Relaxed point defects in Ag2Te2S (C2/m)

Each is one defect in a periodic cell, named by the atoms that it adds and removes. Nearby atoms may have rearranged, and its site needn't be the most stable one. Unless it was free, the lattice is the bulk crystal's, which may come from another functional.

One Ag vacancy (Ag23S12Te24), relaxed in r2SCAN+rVV10:
59
Lattice="0 12.7723 0 -8.6279 -6.3862 -7.2017 -0.2306 25.5447 14.3695" pbc="T T T"
Te -7.826 6.383 -2.576
Te -7.756 2.116 -2.52
Te -7.756 10.65 -2.52
Ag -5.816 4.257 -2.299
Ag -5.816 8.51 -2.299
Te -3.889 6.383 -2.188
Ag -5.77 12.769 -2.168
Te -3.802 2.101 -2.073
Te -3.802 10.665 -2.073
Ag -1.217 4.225 -0.743
Ag -1.217 8.541 -0.743
S -2.14 1.953 -0.326
S -2.379 6.383 -0.278
S -2.14 10.814 -0.326
Ag -0.016 12.769 0.037
S -6.382 8.506 0.303
S -6.382 17.033 0.303
S -6.485 12.769 0.362
Ag -7.63 10.591 0.872
Ag -7.63 14.948 0.872
Ag -7.609 19.155 0.856
Te -4.858 8.518 2.198
Ag -2.95 10.619 2.2
Te -4.874 12.769 2.165
Ag -2.95 14.92 2.2
Te -4.858 17.021 2.198
Ag -2.912 6.383 2.355
Te -0.937 8.511 2.581
Te -1.061 12.769 2.596
Te -0.937 17.028 2.581
Te -7.837 19.155 4.641
Te -7.957 14.895 4.655
Te -7.957 23.416 4.655
Ag -5.978 25.542 4.885
Te -4.037 14.905 5.039
Ag -5.946 17.005 5.032
Ag -5.946 21.306 5.032
Te -4.037 23.406 5.039
Te -4.022 19.155 5.071
Ag -1.289 12.769 6.378
Ag -1.268 16.978 6.371
Ag -1.268 21.333 6.371
S -2.516 14.891 6.936
S -2.414 19.155 6.878
S -2.516 23.42 6.936
S -6.517 25.542 7.516
S -6.756 21.11 7.56
S -6.756 29.973 7.56
Ag -7.682 23.383 7.974
Ag -7.682 27.7 7.974
Te -5.098 21.26 9.311
Te -5.098 29.823 9.311
Ag -3.131 19.155 9.408
Te -5.01 25.542 9.427
Ag -3.082 23.416 9.538
Ag -3.082 27.667 9.538
Te -1.145 21.275 9.761
Te -1.07 25.542 9.813
Te -1.145 29.808 9.761
